Orthorhombic Ca2Pd10Al3Ga from first principles

Ca2Pd10Al3Ga was derived from CaPd5Al2 (I4/mmm; itself a constructed crystal) by replacing 25% of the Al by Ga in an ordered pattern.

The geometry is from r2SCAN (VASP, 450 eV cutoff) under symmetry constraints. Values from PBEsol (VASP) and the machine-learned potential SevenNet-0 follow a separate relaxation.

Computing times, on virtual CPUs of a shared Intel Xeon server
Method | k-points | One run
r2SCAN (VASP) | 5×5×5 | 3.3 min on 6 CPUs
PBEsol (VASP) | 5×5×5 | 2.1 min on 4 CPUs
r2SCAN-L (VASP) | 5×5×5 | 3.6 min on 4 CPUs
SevenNet-0 | n/a | under 1 s on 1 CPU
One run is the wall time to compute the 16-atom cell from scratch, at fixed geometry with those k-points, plus any analysis of its bands, orbitals and charges, which differs between methods.

The density of states is a broadened average over interpolated bands, and can be 20% or more from the value at the Fermi level itself. The k-mesh alone can make changes of about 3% in the density of states, so its trend here is hardly resolved.

The crystal is orthorhombic (Amm2). Its primitive cell in fractional coordinates:
a, b, c = 5.845, 5.841, 7.956 Å; α, β, γ = 111.54°, 90°, 90°
Ga 0 0.2524 0.5047
Al 0.5 0.7521 0.5041
Al 0.5 0.2478 0.4956
Al 0 0.7476 0.4952
Ca 0 0.0001 0.0002
Ca 0.5 0.5 0
Pd 0 0.5006 0.0012
Pd 0.5 0.9993 0.9986
Pd 0.7487 0.397 0.292
Pd 0.2513 0.895 0.292
Pd 0.7494 0.1032 0.7081
Pd 0.2506 0.6049 0.7081
Pd 0.7487 0.895 0.292
Pd 0.2513 0.397 0.292
Pd 0.7494 0.6049 0.7081
Pd 0.2506 0.1032 0.7081

Property | r2SCAN | PBEsol | SevenNet-0
Formation energy (eV/atom) | −0.792 | −0.770 | −0.798
Volume per atom (Å³) | 15.79 | 15.43 | 16.17
Bulk modulus (GPa) | n/a | n/a | 114
Density of states within 0.4 eV of E_F (states/eV per atom) | 0.32 | 0.34 | n/a

It has no band gap in r2SCAN, and the states at the Fermi level are mainly Pd d and Pd p.

At 0 K, SevenNet-0 finds no imaginary vibration in a supercell of 64 atoms.